Relaxed structures: P4/nmm SnO(001) on Ia-3 Ho2O3(100)

8 cells of SnO(001) on 1 of Ho2O3(100), with [1-10] along [001]; the film is strained by −2.2% and −2.2% in the plane and +1.8% along its normal. The learned potential PET-MAD placed the film on the substrate, for up to three pairs of terminations. DFT then relaxed up to 6 Å on each side of the interface, with the rest of the substrate held and the rest of the film rigid, and the same atoms of each slab alone.

The interface (64 Ho, 176 O and 80 Sn atoms), relaxed in r2SCAN+rVV10:
320
Lattice="10.4998 0 0 0 10.4998 0 0 0 60.48" pbc="T T F"
O 8.845 6.673 6.743
O 3.603 9.084 6.743
Ho 4.662 7.722 7.908
Ho 9.909 8.031 7.908
Ho 8.025 5.358 8.181
Ho 2.775 10.396 8.18
O 6.487 6.925 8.928
O 1.237 8.829 8.924
O 4.114 1.453 9.052
O 9.361 3.801 9.05
O 3.587 6.316 9.114
O 8.838 9.434 9.117
O 1.332 1.176 9.451
O 6.581 4.077 9.454
O 9.347 6.61 9.505
O 4.095 9.141 9.505
Ho 2.735 2.486 10.398
Ho 7.984 2.767 10.399
Ho 5.275 5.522 10.415
Ho 0.026 10.231 10.414
Ho 5.154 0.298 10.539
Ho 10.405 4.952 10.537
Ho 2.553 7.793 10.473
Ho 7.806 7.957 10.476
O 9.376 1.296 11.537
O 4.125 3.955 11.538
O 1.107 6.496 11.573
O 6.358 9.255 11.574
O 6.526 1.61 11.775
O 1.275 3.642 11.776
O 3.657 1.135 11.871
O 8.909 4.117 11.872
O 6.844 6.392 11.855
O 1.592 9.36 11.854
O 3.962 6.815 11.981
O 9.213 8.938 11.983
Ho 7.878 0.021 12.775
Ho 2.629 5.23 12.775
Ho 4.944 2.639 13.114
Ho 10.195 2.611 13.113
Ho 5.569 7.843 13.131
Ho 0.319 7.907 13.13
Ho 2.625 0 13.493
Ho 7.875 5.25 13.493
O 1.265 1.594 14.293
O 6.515 3.656 14.293
O 9.235 6.844 14.293
O 3.985 8.906 14.293
O 8.906 1.14 14.417
O 3.656 4.11 14.417
O 1.594 6.39 14.417
O 6.844 9.36 14.417
O 4.11 1.265 14.746
O 9.36 3.985 14.746
O 6.39 6.515 14.746
O 1.14 9.235 14.746
Ho 0 0.34 15.777
Ho 2.625 2.625 15.777
Ho 7.875 2.625 15.777
Ho 5.25 4.91 15.777
Ho 0 5.59 15.777
Ho 2.625 7.875 15.777
Ho 7.875 7.875 15.777
Ho 5.25 10.159 15.777
O 6.39 1.265 16.808
O 1.14 3.985 16.808
O 4.11 6.515 16.808
O 9.36 9.235 16.808
O 1.594 1.14 17.137
O 6.844 4.11 17.137
O 8.906 6.39 17.137
O 3.656 9.36 17.137
O 9.235 1.594 17.262
O 3.985 3.656 17.262
O 1.265 6.844 17.262
O 6.515 8.906 17.262
Ho 7.875 0 18.062
Ho 2.625 5.25 18.062
Ho 0.34 2.625 18.402
Ho 5.59 2.625 18.402
Ho 4.91 7.875 18.402
Ho 10.159 7.875 18.402
Ho 2.625 0 18.742
Ho 7.875 5.25 18.742
O 3.985 1.594 19.542
O 9.235 3.656 19.542
O 6.515 6.844 19.542
O 1.265 8.906 19.542
O 6.844 1.14 19.667
O 1.594 4.11 19.667
O 3.656 6.39 19.667
O 8.906 9.36 19.667
O 1.14 1.265 19.996
O 6.39 3.985 19.996
O 9.36 6.515 19.996
O 4.11 9.235 19.996
Ho 5.25 0.34 21.027
Ho 2.625 2.625 21.027
Ho 7.875 2.625 21.027
Ho 0 4.91 21.027
Ho 5.25 5.59 21.027
Ho 2.625 7.875 21.027
Ho 7.875 7.875 21.027
Ho 0 10.159 21.027
O 9.36 1.265 22.058
O 4.11 3.985 22.058
O 1.14 6.515 22.058
O 6.39 9.235 22.058
O 3.656 1.14 22.387
O 8.906 4.11 22.387
O 6.844 6.39 22.387
O 1.594 9.36 22.387
O 6.515 1.594 22.512
O 1.265 3.656 22.512
O 3.985 6.844 22.512
O 9.235 8.906 22.512
Ho 7.89 0.028 23.294
Ho 2.64 5.222 23.293
Ho 4.932 2.647 23.647
Ho 10.181 2.604 23.647
Ho 0.313 7.876 23.668
Ho 5.562 7.875 23.668
Ho 7.886 5.276 24.021
Ho 2.636 10.474 24.021
O 1.301 1.567 24.75
O 6.551 3.684 24.75
O 8.911 1.153 24.892
O 3.661 4.097 24.891
O 1.6 6.364 24.907
O 6.849 9.387 24.908
O 9.248 6.843 25.015
O 3.998 8.909 25.016
O 4.163 1.258 25.199
O 9.412 3.992 25.199
O 6.389 6.563 25.215
O 1.139 9.188 25.215
Ho 0.121 5.523 26.239
Ho 5.371 10.228 26.241
Ho 10.489 0.282 26.279
Ho 2.716 2.554 26.273
Ho 7.966 2.697 26.273
Ho 5.238 4.97 26.278
Ho 2.508 7.728 26.356
Ho 7.759 8.024 26.357
O 3.891 6.363 27.238
O 9.141 9.39 27.239
O 6.442 1.368 27.332
O 1.193 3.884 27.33
O 1.694 1.02 27.52
O 6.944 4.233 27.52
O 9.33 1.653 27.732
O 4.08 3.599 27.731
O 1.182 6.665 27.694
O 6.434 9.087 27.695
Ho 7.809 0.094 28.535
Ho 2.558 5.159 28.533
Ho 0.65 2.299 28.824
Ho 5.9 2.956 28.824
O 7.325 1.827 29.991
O 2.072 3.433 29.991
Sn 8.927 2.449 31.243
Sn 3.677 2.824 31.245
Sn 1.087 0.19 31.529
Sn 6.337 5.088 31.523
Sn 3.655 7.901 31.527
Sn 8.904 7.883 31.526
Sn 1.186 5.436 31.567
Sn 6.433 10.343 31.571
O 7.952 1.097 32.52
O 2.61 1.521 32.461
O 7.861 3.755 32.456
O 2.705 4.182 32.517
O 4.99 6.481 32.516
O 10.238 9.299 32.522
O 7.6 6.388 32.592
O 2.349 9.392 32.6
O 5.337 1.156 32.758
O 0.09 4.125 32.755
O 10.198 6.717 32.759
O 4.948 9.061 32.768
O 2.39 6.755 32.853
O 7.639 9.023 32.857
O 0.043 1.331 32.961
O 5.297 3.95 32.96
Sn 3.796 0.102 33.801
Sn 6.554 2.522 33.844
Sn 1.303 2.759 33.843
Sn 9.046 5.176 33.794
Sn 9.107 0.009 33.914
Sn 3.86 5.271 33.91
Sn 6.307 7.724 33.873
Sn 1.056 8.051 33.873
Sn 1.197 0.014 36.453
Sn 6.447 0.014 36.453
Sn 3.822 2.639 36.453
Sn 9.072 2.639 36.453
Sn 1.197 5.264 36.453
Sn 6.447 5.264 36.453
Sn 3.822 7.889 36.453
Sn 9.072 7.889 36.453
O 2.509 1.326 37.632
O 5.134 1.327 37.633
O 7.759 1.326 37.632
O 10.384 1.327 37.633
O 2.51 3.952 37.633
O 5.134 3.951 37.632
O 7.759 3.952 37.633
O 10.384 3.951 37.632
O 2.509 6.576 37.632
O 5.134 6.577 37.633
O 7.759 6.576 37.632
O 10.384 6.577 37.633
O 2.51 9.202 37.633
O 5.134 9.201 37.632
O 7.759 9.202 37.633
O 10.384 9.201 37.632
Sn 3.823 0.015 38.812
Sn 9.073 0.015 38.812
Sn 1.198 2.64 38.812
Sn 6.448 2.64 38.812
Sn 3.823 5.265 38.812
Sn 9.073 5.265 38.812
Sn 1.198 7.89 38.812
Sn 6.448 7.89 38.812
Sn 1.197 0.014 41.308
Sn 6.447 0.014 41.308
Sn 3.822 2.639 41.308
Sn 9.072 2.639 41.308
Sn 1.197 5.264 41.308
Sn 6.447 5.264 41.308
Sn 3.822 7.889 41.308
Sn 9.072 7.889 41.308
O 2.509 1.326 42.487
O 5.134 1.327 42.487
O 7.759 1.326 42.487
O 10.384 1.327 42.487
O 2.51 3.952 42.487
O 5.134 3.951 42.487
O 7.759 3.952 42.487
O 10.384 3.951 42.487
O 2.509 6.576 42.487
O 5.134 6.577 42.487
O 7.759 6.576 42.487
O 10.384 6.577 42.487
O 2.51 9.202 42.487
O 5.134 9.201 42.487
O 7.759 9.202 42.487
O 10.384 9.201 42.487
Sn 3.823 0.015 43.666
Sn 9.073 0.015 43.666
Sn 1.198 2.64 43.666
Sn 6.448 2.64 43.666
Sn 3.823 5.265 43.666
Sn 9.073 5.265 43.666
Sn 1.198 7.89 43.666
Sn 6.448 7.89 43.666
Sn 1.197 0.014 46.163
Sn 6.447 0.014 46.163
Sn 3.822 2.639 46.163
Sn 9.072 2.639 46.163
Sn 1.197 5.264 46.163
Sn 6.447 5.264 46.163
Sn 3.822 7.889 46.163
Sn 9.072 7.889 46.163
O 2.509 1.326 47.341
O 5.134 1.327 47.342
O 7.759 1.326 47.341
O 10.384 1.327 47.342
O 2.51 3.952 47.342
O 5.134 3.951 47.341
O 7.759 3.952 47.342
O 10.384 3.951 47.341
O 2.509 6.576 47.341
O 5.134 6.577 47.342
O 7.759 6.576 47.341
O 10.384 6.577 47.342
O 2.51 9.202 47.342
O 5.134 9.201 47.341
O 7.759 9.202 47.342
O 10.384 9.201 47.341
Sn 3.823 0.015 48.521
Sn 9.073 0.015 48.521
Sn 1.198 2.64 48.521
Sn 6.448 2.64 48.521
Sn 3.823 5.265 48.521
Sn 9.073 5.265 48.521
Sn 1.198 7.89 48.521
Sn 6.448 7.89 48.521
Sn 1.198 0.023 51.117
Sn 6.447 0.023 51.117
Sn 3.822 2.648 51.117
Sn 9.072 2.648 51.117
Sn 1.198 5.273 51.117
Sn 6.447 5.273 51.117
Sn 3.822 7.898 51.117
Sn 9.072 7.898 51.117
O 2.508 1.335 52.295
O 5.134 1.336 52.296
O 7.758 1.335 52.295
O 10.384 1.336 52.296
O 2.509 3.961 52.296
O 5.133 3.96 52.295
O 7.759 3.961 52.296
O 10.383 3.96 52.295
O 2.508 6.585 52.295
O 5.134 6.585 52.296
O 7.758 6.585 52.295
O 10.384 6.585 52.296
O 2.509 9.21 52.296
O 5.133 9.21 52.295
O 7.759 9.21 52.296
O 10.383 9.21 52.295
Sn 3.823 0.023 53.487
Sn 9.073 0.023 53.487
Sn 1.198 2.648 53.487
Sn 6.448 2.648 53.487
Sn 3.823 5.273 53.487
Sn 9.073 5.273 53.487
Sn 1.198 7.898 53.487
Sn 6.448 7.898 53.487

The strained slab of P4/nmm SnO(001) alone (80 O and 80 Sn atoms), relaxed in r2SCAN+rVV10:
160
Lattice="10.4998 0 0 0 10.4998 0 0 0 35.84" pbc="T T F"
Sn 1.203 0.022 6.959
Sn 6.452 0.022 6.96
Sn 3.829 2.647 6.96
Sn 9.078 2.647 6.96
Sn 1.204 5.272 6.961
Sn 6.453 5.272 6.96
Sn 3.828 7.897 6.96
Sn 9.078 7.897 6.959
O 2.516 1.335 8.143
O 5.14 1.335 8.145
O 7.766 1.334 8.144
O 10.391 1.334 8.144
O 2.516 3.959 8.144
O 5.141 3.96 8.144
O 7.765 3.959 8.144
O 10.391 3.959 8.144
O 2.515 6.585 8.144
O 5.14 6.584 8.144
O 7.765 6.584 8.144
O 10.39 6.585 8.144
O 2.515 9.209 8.144
O 5.139 9.209 8.144
O 7.765 9.209 8.144
O 10.39 9.21 8.144
Sn 3.827 0.022 9.325
Sn 9.078 0.021 9.325
Sn 1.204 2.647 9.325
Sn 6.453 2.646 9.325
Sn 3.828 5.271 9.325
Sn 9.078 5.271 9.325
Sn 1.203 7.896 9.325
Sn 6.453 7.896 9.324
Sn 1.204 0.015 11.886
Sn 6.454 0.015 11.886
Sn 3.829 2.64 11.886
Sn 9.079 2.64 11.886
Sn 1.204 5.265 11.886
Sn 6.454 5.265 11.886
Sn 3.829 7.89 11.886
Sn 9.079 7.89 11.886
O 2.515 1.327 13.065
O 5.141 1.328 13.066
O 7.765 1.327 13.065
O 10.391 1.328 13.066
O 2.516 3.953 13.066
O 5.14 3.952 13.065
O 7.766 3.953 13.066
O 10.39 3.952 13.065
O 2.515 6.577 13.065
O 5.141 6.577 13.066
O 7.765 6.577 13.065
O 10.391 6.577 13.066
O 2.516 9.203 13.066
O 5.14 9.202 13.065
O 7.766 9.203 13.066
O 10.39 9.202 13.065
Sn 3.829 0.015 14.245
Sn 9.079 0.015 14.245
Sn 1.204 2.64 14.245
Sn 6.454 2.64 14.245
Sn 3.829 5.265 14.245
Sn 9.079 5.265 14.245
Sn 1.204 7.89 14.245
Sn 6.454 7.89 14.245
Sn 1.204 0.015 16.741
Sn 6.454 0.015 16.741
Sn 3.829 2.64 16.741
Sn 9.079 2.64 16.741
Sn 1.204 5.265 16.741
Sn 6.454 5.265 16.741
Sn 3.829 7.89 16.741
Sn 9.079 7.89 16.741
O 2.515 1.327 17.92
O 5.141 1.328 17.921
O 7.765 1.327 17.92
O 10.391 1.328 17.921
O 2.516 3.953 17.921
O 5.14 3.952 17.92
O 7.766 3.953 17.921
O 10.39 3.952 17.92
O 2.515 6.577 17.92
O 5.141 6.577 17.921
O 7.765 6.577 17.92
O 10.391 6.577 17.921
O 2.516 9.203 17.921
O 5.14 9.202 17.92
O 7.766 9.203 17.921
O 10.39 9.202 17.92
Sn 3.829 0.015 19.099
Sn 9.079 0.015 19.099
Sn 1.204 2.64 19.099
Sn 6.454 2.64 19.099
Sn 3.829 5.265 19.099
Sn 9.079 5.265 19.099
Sn 1.204 7.89 19.099
Sn 6.454 7.89 19.099
Sn 1.204 0.015 21.596
Sn 6.454 0.015 21.596
Sn 3.829 2.64 21.596
Sn 9.079 2.64 21.596
Sn 1.204 5.265 21.596
Sn 6.454 5.265 21.596
Sn 3.829 7.89 21.596
Sn 9.079 7.89 21.596
O 2.515 1.327 22.774
O 5.141 1.328 22.775
O 7.765 1.327 22.774
O 10.391 1.328 22.775
O 2.516 3.953 22.775
O 5.14 3.952 22.774
O 7.766 3.953 22.775
O 10.39 3.952 22.774
O 2.515 6.577 22.774
O 5.141 6.577 22.775
O 7.765 6.577 22.774
O 10.391 6.577 22.775
O 2.516 9.203 22.775
O 5.14 9.202 22.774
O 7.766 9.203 22.775
O 10.39 9.202 22.774
Sn 3.829 0.015 23.954
Sn 9.079 0.015 23.954
Sn 1.204 2.64 23.954
Sn 6.454 2.64 23.954
Sn 3.829 5.265 23.954
Sn 9.079 5.265 23.954
Sn 1.204 7.89 23.954
Sn 6.454 7.89 23.954
Sn 1.204 0.024 26.55
Sn 6.454 0.024 26.55
Sn 3.829 2.649 26.55
Sn 9.079 2.649 26.55
Sn 1.204 5.274 26.55
Sn 6.454 5.274 26.55
Sn 3.829 7.898 26.55
Sn 9.079 7.898 26.55
O 2.515 1.336 27.728
O 5.14 1.336 27.729
O 7.765 1.336 27.728
O 10.39 1.336 27.729
O 2.515 3.961 27.729
O 5.14 3.961 27.728
O 7.765 3.961 27.729
O 10.39 3.961 27.728
O 2.515 6.586 27.728
O 5.14 6.586 27.729
O 7.765 6.586 27.728
O 10.39 6.586 27.729
O 2.515 9.211 27.729
O 5.14 9.211 27.728
O 7.765 9.211 27.729
O 10.39 9.211 27.728
Sn 3.829 0.024 28.92
Sn 9.079 0.024 28.92
Sn 1.204 2.649 28.92
Sn 6.454 2.649 28.92
Sn 3.829 5.274 28.92
Sn 9.079 5.274 28.92
Sn 1.204 7.899 28.92
Sn 6.454 7.899 28.92

The interface (64 Ho, 176 O and 80 Sn atoms), relaxed in r2SCAN+rVV10:
320
Lattice="10.4998 0 0 0 10.4998 0 0 0 60.48" pbc="T T F"
O 3.677 9.161 6.666
Ho 0.557 2.862 7.892
Ho 4.654 7.754 7.852
Ho 2.779 10.313 8.18
Ho 7.86 5.265 8.406
O 9.245 3.52 8.645
O 6.533 6.981 8.693
O 3.991 1.462 9.002
O 1.083 1.261 9.074
O 1.555 4.096 9.087
O 3.67 6.383 9.106
O 1.288 8.959 9.071
O 4.166 9.145 9.457
O 6.629 4.068 9.563
O 9.12 6.418 9.594
O 7.635 0.222 9.718
Ho 5.385 0.322 10.353
Ho 7.992 2.403 10.355
Ho 2.751 2.59 10.405
Ho 2.555 7.813 10.438
Ho 7.696 7.997 10.4
Ho 0.023 10.147 10.393
Ho 0.01 4.958 10.515
Ho 5.2 5.531 10.459
O 4.124 3.954 11.497
O 9.545 1.265 11.56
O 1.098 6.508 11.554
O 6.269 9.219 11.625
O 3.699 1.117 11.826
O 8.922 4.049 11.78
O 6.831 6.456 11.759
O 9.211 8.884 11.767
O 1.528 9.398 11.838
O 6.561 1.648 11.901
O 1.302 3.641 11.913
O 3.953 6.789 11.963
Ho 7.875 0.004 12.697
Ho 2.616 5.223 12.788
Ho 4.937 2.592 13.088
Ho 10.196 2.64 13.106
Ho 5.541 7.85 13.12
Ho 0.303 7.9 13.092
Ho 2.625 0 13.459
Ho 7.875 5.25 13.459
O 1.265 1.594 14.259
O 6.515 3.656 14.259
O 9.235 6.844 14.259
O 3.985 8.906 14.259
O 8.906 1.14 14.383
O 3.656 4.11 14.383
O 1.594 6.39 14.383
O 6.844 9.36 14.383
O 4.11 1.265 14.712
O 9.36 3.985 14.712
O 6.39 6.515 14.712
O 1.14 9.235 14.712
Ho 0 0.34 15.743
Ho 2.625 2.625 15.743
Ho 7.875 2.625 15.743
Ho 5.25 4.91 15.743
Ho 0 5.59 15.743
Ho 2.625 7.875 15.743
Ho 7.875 7.875 15.743
Ho 5.25 10.159 15.743
O 6.39 1.265 16.774
O 1.14 3.985 16.774
O 4.11 6.515 16.774
O 9.36 9.235 16.774
O 1.594 1.14 17.103
O 6.844 4.11 17.103
O 8.906 6.39 17.103
O 3.656 9.36 17.103
O 9.235 1.594 17.228
O 3.985 3.656 17.228
O 1.265 6.844 17.228
O 6.515 8.906 17.228
Ho 7.875 0 18.028
Ho 2.625 5.25 18.028
Ho 0.34 2.625 18.368
Ho 5.59 2.625 18.368
Ho 4.91 7.875 18.368
Ho 10.159 7.875 18.368
Ho 2.625 0 18.708
Ho 7.875 5.25 18.708
O 3.985 1.594 19.508
O 9.235 3.656 19.508
O 6.515 6.844 19.508
O 1.265 8.906 19.508
O 6.844 1.14 19.633
O 1.594 4.11 19.633
O 3.656 6.39 19.633
O 8.906 9.36 19.633
O 1.14 1.265 19.962
O 6.39 3.985 19.962
O 9.36 6.515 19.962
O 4.11 9.235 19.962
Ho 5.25 0.34 20.993
Ho 2.625 2.625 20.993
Ho 7.875 2.625 20.993
Ho 0 4.91 20.993
Ho 5.25 5.59 20.993
Ho 2.625 7.875 20.993
Ho 7.875 7.875 20.993
Ho 0 10.159 20.993
O 9.36 1.265 22.024
O 4.11 3.985 22.024
O 1.14 6.515 22.024
O 6.39 9.235 22.024
O 3.656 1.14 22.353
O 8.906 4.11 22.353
O 6.844 6.39 22.353
O 1.594 9.36 22.353
O 6.515 1.594 22.478
O 1.265 3.656 22.478
O 3.985 6.844 22.478
O 9.235 8.906 22.478
Ho 7.896 0.017 23.28
Ho 2.635 5.217 23.315
Ho 4.936 2.638 23.607
Ho 10.184 2.594 23.616
Ho 0.297 7.862 23.591
Ho 5.579 7.872 23.609
Ho 7.885 5.251 23.938
Ho 2.606 0.018 24.012
O 6.554 3.677 24.733
O 1.288 1.628 24.787
O 9.217 6.833 24.779
O 8.955 1.118 24.866
O 3.691 4.056 24.908
O 1.584 6.423 24.92
O 3.961 8.891 24.91
O 6.827 9.367 24.867
O 4.23 1.251 25.127
O 1.021 9.19 25.15
O 9.399 3.988 25.173
O 6.383 6.53 25.208
Ho 7.993 2.645 26.222
Ho 5.279 4.915 26.218
Ho 10.491 5.518 26.227
Ho 2.499 7.875 26.222
Ho 5.306 10.157 26.192
Ho 2.721 2.443 26.344
Ho 7.806 7.836 26.289
Ho 0.147 0.34 26.375
O 2.219 0.435 27.103
O 1.399 4.096 27.124
O 3.864 6.372 27.093
O 6.383 1.296 27.276
O 6.853 4.068 27.546
O 9.393 9.225 27.533
O 9.202 1.504 27.635
O 8.987 6.426 27.587
O 6.521 9.024 27.623
O 4.057 3.566 27.887
O 1.267 6.917 27.875
Ho 2.663 5.203 28.336
Ho 7.805 0.092 28.405
Ho 5.848 2.768 28.742
Ho 10.059 7.676 28.748
O 7.136 1.441 30.132
Sn 8.932 1.665 31.158
Sn 4.066 1.57 31.477
Sn 6.612 9.45 31.496
Sn 6.455 4.255 31.614
Sn 3.731 6.736 31.612
Sn 1.189 9.431 31.614
Sn 1.234 4.165 31.654
Sn 9.021 6.888 31.745
O 2.763 0.189 32.456
O 8.017 0.282 32.58
O 2.727 2.827 32.6
O 7.948 2.977 32.563
O 5.093 8.089 32.604
O 5.373 0.231 32.689
O 10.315 5.536 32.75
O 5.321 2.867 32.822
O 5.056 5.481 32.781
O 7.674 5.585 32.758
O 2.458 8.079 32.766
O 2.449 5.447 32.88
O 10.334 8.122 32.877
O 7.732 8.194 32.888
O 0.203 0.166 32.962
O 0.176 3.001 33.02
Sn 6.687 1.547 33.831
Sn 3.91 9.454 33.802
Sn 1.412 1.559 33.921
Sn 9.158 4.144 33.945
Sn 3.87 4.108 33.963
Sn 1.174 6.811 34.013
Sn 6.383 6.871 33.951
Sn 9.175 9.576 33.981
Sn 3.904 1.573 36.488
Sn 9.154 1.573 36.488
Sn 1.279 4.198 36.488
Sn 6.529 4.198 36.488
Sn 3.904 6.823 36.488
Sn 9.154 6.823 36.488
Sn 1.279 9.448 36.488
Sn 6.529 9.448 36.488
O 2.591 0.26 37.666
O 5.216 0.261 37.667
O 7.84 0.26 37.666
O 10.466 0.261 37.667
O 2.591 2.886 37.667
O 5.216 2.885 37.666
O 7.841 2.886 37.667
O 10.465 2.885 37.666
O 2.591 5.51 37.666
O 5.216 5.511 37.667
O 7.84 5.51 37.666
O 10.466 5.511 37.667
O 2.591 8.136 37.667
O 5.216 8.135 37.666
O 7.841 8.136 37.667
O 10.465 8.135 37.666
Sn 1.28 1.574 38.846
Sn 6.529 1.574 38.846
Sn 3.905 4.199 38.846
Sn 9.155 4.199 38.846
Sn 1.28 6.824 38.846
Sn 6.529 6.824 38.846
Sn 3.905 9.448 38.846
Sn 9.155 9.448 38.846
Sn 3.904 1.573 41.343
Sn 9.154 1.573 41.343
Sn 1.279 4.198 41.343
Sn 6.529 4.198 41.343
Sn 3.904 6.823 41.343
Sn 9.154 6.823 41.343
Sn 1.279 9.448 41.343
Sn 6.529 9.448 41.343
O 2.591 0.26 42.521
O 5.216 0.261 42.522
O 7.84 0.26 42.521
O 10.466 0.261 42.522
O 2.591 2.886 42.522
O 5.216 2.885 42.521
O 7.841 2.886 42.522
O 10.465 2.885 42.521
O 2.591 5.51 42.521
O 5.216 5.511 42.522
O 7.84 5.51 42.521
O 10.466 5.511 42.522
O 2.591 8.136 42.522
O 5.216 8.135 42.521
O 7.841 8.136 42.522
O 10.465 8.135 42.521
Sn 1.28 1.574 43.701
Sn 6.529 1.574 43.701
Sn 3.905 4.199 43.701
Sn 9.155 4.199 43.701
Sn 1.28 6.824 43.701
Sn 6.529 6.824 43.701
Sn 3.905 9.448 43.701
Sn 9.155 9.448 43.701
Sn 3.904 1.573 46.197
Sn 9.154 1.573 46.197
Sn 1.279 4.198 46.197
Sn 6.529 4.198 46.197
Sn 3.904 6.823 46.197
Sn 9.154 6.823 46.197
Sn 1.279 9.448 46.197
Sn 6.529 9.448 46.197
O 2.591 0.26 47.376
O 5.216 0.261 47.377
O 7.84 0.26 47.376
O 10.466 0.261 47.377
O 2.591 2.886 47.377
O 5.216 2.885 47.376
O 7.841 2.886 47.377
O 10.465 2.885 47.376
O 2.591 5.51 47.376
O 5.216 5.511 47.377
O 7.84 5.51 47.376
O 10.466 5.511 47.377
O 2.591 8.136 47.377
O 5.216 8.135 47.376
O 7.841 8.136 47.377
O 10.465 8.135 47.376
Sn 1.28 1.574 48.556
Sn 6.529 1.574 48.556
Sn 3.905 4.199 48.556
Sn 9.155 4.199 48.556
Sn 1.28 6.824 48.556
Sn 6.529 6.824 48.556
Sn 3.905 9.448 48.556
Sn 9.155 9.448 48.556
Sn 3.904 1.582 51.151
Sn 9.154 1.582 51.151
Sn 1.279 4.207 51.151
Sn 6.529 4.207 51.151
Sn 3.904 6.832 51.151
Sn 9.154 6.832 51.151
Sn 1.279 9.457 51.151
Sn 6.529 9.457 51.151
O 2.59 0.269 52.329
O 5.216 0.27 52.33
O 7.84 0.269 52.329
O 10.466 0.27 52.33
O 2.591 2.894 52.33
O 5.215 2.894 52.329
O 7.841 2.894 52.33
O 10.465 2.894 52.329
O 2.59 5.519 52.329
O 5.216 5.519 52.33
O 7.84 5.519 52.329
O 10.466 5.519 52.33
O 2.591 8.144 52.33
O 5.215 8.144 52.329
O 7.841 8.144 52.33
O 10.465 8.144 52.329
Sn 1.28 1.582 53.522
Sn 6.53 1.582 53.522
Sn 3.905 4.207 53.522
Sn 9.155 4.207 53.522
Sn 1.28 6.832 53.522
Sn 6.53 6.832 53.522
Sn 3.905 9.457 53.522
Sn 9.155 9.457 53.522
